Relaxed structures: Fe2CoGe

In Fe2CoGe, one Co atom in 8 was replaced by Ga or Pd. All runs used one cell of 32 atoms, in which the atoms and the lattice relaxed.

Fe2CoGe (F-43m), spin-polarized, relaxed in vdW-DF2 (VASP):
{"group": "F-43m", "cell": {"a": 5.845}, "sites": [["Co", "4b", 0, 0, 0.5], ["Fe", "4a", 0, 0, 0], ["Fe", "4d", 0.25, 0.25, 0.75], ["Ge", "4c", 0.25, 0.25, 0.25]]}

Ga substituting for Co in Fe2CoGe (F-43m), 1 in 8, spin-polarized, relaxed in PBEsol (Quantum ESPRESSO):
{"group": "F-43m", "cell": {"a": 11.321}, "sites": [["Co", "4c", 0.25, 0.25, 0.25], ["Co", "24f", 0, 0, 0.2505], ["Fe", "4a", 0, 0, 0], ["Fe", "4b", 0, 0, 0.5], ["Fe", "16e", 0.1238, 0.1238, 0.6238], ["Fe", "16e", 0.126, 0.126, 0.126], ["Fe", "24g", 0.0025, 0.25, 0.75], ["Ga", "4d", 0.25, 0.25, 0.75], ["Ge", "16e", 0.1195, 0.1195, 0.8805], ["Ge", "16e", 0.125, 0.125, 0.375]]}

Ga substituting for Co in Fe2CoGe (F-43m), 1 in 8, spin-polarized, relaxed in vdW-DF2 (VASP):
{"group": "F-43m", "cell": {"a": 11.771}, "sites": [["Co", "4c", 0.25, 0.25, 0.25], ["Co", "24f", 0, 0, 0.2504], ["Fe", "4a", 0, 0, 0], ["Fe", "4b", 0, 0, 0.5], ["Fe", "16e", 0.1239, 0.1239, 0.6239], ["Fe", "16e", 0.1264, 0.1264, 0.1264], ["Fe", "24g", 0.0027, 0.25, 0.75], ["Ga", "4d", 0.25, 0.25, 0.75], ["Ge", "16e", 0.1185, 0.1185, 0.8815], ["Ge", "16e", 0.1246, 0.1246, 0.3754]]}

Pd substituting for Co in Fe2CoGe (F-43m), 1 in 8, spin-polarized, relaxed in PBEsol (Quantum ESPRESSO):
{"group": "F-43m", "cell": {"a": 11.329}, "sites": [["Co", "4c", 0.25, 0.25, 0.25], ["Co", "24f", 0, 0, 0.2503], ["Fe", "4a", 0, 0, 0], ["Fe", "4b", 0, 0, 0.5], ["Fe", "16e", 0.1206, 0.1206, 0.6206], ["Fe", "16e", 0.1253, 0.1253, 0.1253], ["Fe", "24g", 0.0005, 0.25, 0.75], ["Ge", "16e", 0.1215, 0.1215, 0.8785], ["Ge", "16e", 0.1261, 0.1261, 0.3739], ["Pd", "4d", 0.25, 0.25, 0.75]]}

Pd substituting for Co in Fe2CoGe (F-43m), 1 in 8, spin-polarized, relaxed in vdW-DF2 (VASP):
{"group": "F-43m", "cell": {"a": 11.773}, "sites": [["Co", "4c", 0.25, 0.25, 0.25], ["Co", "24f", 0, 0, 0.2505], ["Fe", "4a", 0, 0, 0], ["Fe", "4b", 0, 0, 0.5], ["Fe", "16e", 0.1204, 0.1204, 0.6204], ["Fe", "16e", 0.1254, 0.1254, 0.1254], ["Fe", "24g", 0.0001, 0.25, 0.75], ["Ge", "16e", 0.1211, 0.1211, 0.8789], ["Ge", "16e", 0.1263, 0.1263, 0.3737], ["Pd", "4d", 0.25, 0.25, 0.75]]}
